Relaxed crystal structures

Y2CrVO8 (F222), relaxed in r2SCAN+U:
{"group": "F222", "cell": {"a": 6.266, "b": 10.028, "c": 10.114}, "sites": [["Y", "4a", 0, 0, 0], ["Y", "4c", 0.25, 0.25, 0.25], ["Cr", "4d", 0.25, 0.25, 0.75], ["V", "4b", 0, 0, 0.5], ["O", "16k", 0.0769, 0.1547, 0.8375], ["O", "16k", 0.1748, 0.0932, 0.4093]]}

Cr2TiO8 (C2/m), relaxed in r2SCAN+U:
{"group": "C2/m", "cell": {"a": 9.329, "b": 5.456, "c": 6.057, "beta": 91.55}, "sites": [["Cr", "4i", 0.3179, 0, 0.7285], ["Ti", "2a", 0, 0, 0], ["O", "4i", 0.1423, 0, 0.7708], ["O", "4i", 0.3417, 0, 0.4735], ["O", "8j", 0.1085, 0.251, 0.1575]]}

Cr2SnO8 (C2/m), relaxed in r2SCAN+U:
{"group": "C2/m", "cell": {"a": 8.969, "b": 5.616, "c": 6.237, "beta": 90.74}, "sites": [["Cr", "4i", 0.3553, 0, 0.7421], ["Sn", "2a", 0, 0, 0], ["O", "4i", 0.2221, 0, 0.9243], ["O", "4i", 0.2897, 0, 0.5093], ["O", "8j", 0.0395, 0.2558, 0.2252]]}

Cr2ZrO8 (P-3m1), relaxed in r2SCAN+U:
{"group": "P-3m1", "cell": {"a": 5.679, "c": 5.952}, "sites": [["Cr", "2d", "1/3", "2/3", 0.2909], ["Zr", "1a", 0, 0, 0], ["O", "2d", "1/3", "2/3", 0.5542], ["O", "6i", 0.1737, 0.8263, 0.1985]]}

CrTi3O8 (P-4m2), relaxed in r2SCAN+U:
{"group": "P-4m2", "cell": {"a": 3.741, "c": 9.641}, "sites": [["Cr", "1a", 0, 0, 0], ["Ti", "1c", 0.5, 0.5, 0.5], ["Ti", "2g", 0, 0.5, 0.2471], ["O", "2e", 0, 0, 0.2017], ["O", "2f", 0.5, 0.5, 0.2927], ["O", "2g", 0, 0.5, 0.0359], ["O", "2g", 0, 0.5, 0.4542]]}

Mn2CrO6 (P-1), relaxed in r2SCAN+U:
{"group": "P-1", "cell": {"a": 2.875, "b": 4.49, "c": 6.984, "alpha": 92.07, "beta": 101.34, "gamma": 90.82}, "sites": [["Mn", "2i", 0.3358, 0.4783, 0.6812], ["Cr", "1a", 0, 0, 0], ["O", "2i", 0.1021, 0.3134, 0.1997], ["O", "2i", 0.2333, 0.7147, 0.456], ["O", "2i", 0.4248, 0.188, 0.8752]]}

Mn3CrO8 (P1), relaxed in r2SCAN:
{"group": "P1", "cell": {"a": 2.865, "b": 4.546, "c": 9.217, "alpha": 89.31, "beta": 89.58, "gamma": 89.91}, "sites": [["Mn", "1a", 0, 0, 0], ["Mn", "1a", 0.0122, 0.4577, 0.5019], ["Mn", "1a", 0.5071, 0.9506, 0.7308], ["Cr", "1a", 0.5263, 0.4937, 0.2293], ["O", "1a", 0.0026, 0.2853, 0.1463], ["O", "1a", 0.005, 0.7633, 0.8319], ["O", "1a", 0.0086, 0.1616, 0.6484], ["O", "1a", 0.0212, 0.6858, 0.3306], ["O", "1a", 0.5001, 0.7929, 0.0877], ["O", "1a", 0.5027, 0.1879, 0.9016], ["O", "1a", 0.5102, 0.6651, 0.5869], ["O", "1a", 0.5153, 0.2707, 0.4061]]}

Mn3CrO8 (C2/m), relaxed in r2SCAN+U:
{"group": "C2/m", "cell": {"a": 8.775, "b": 5.778, "c": 4.397, "beta": 90.22}, "sites": [["Cr", "2a", 0, 0, 0], ["Mn", "2b", 0, 0.5, 0], ["Mn", "4f", 0.25, 0.25, 0.5], ["O", "4i", 0.15, 0, 0.3058], ["O", "4i", 0.6532, 0, 0.3041], ["O", "8j", 0.4012, 0.2469, 0.1949]]}
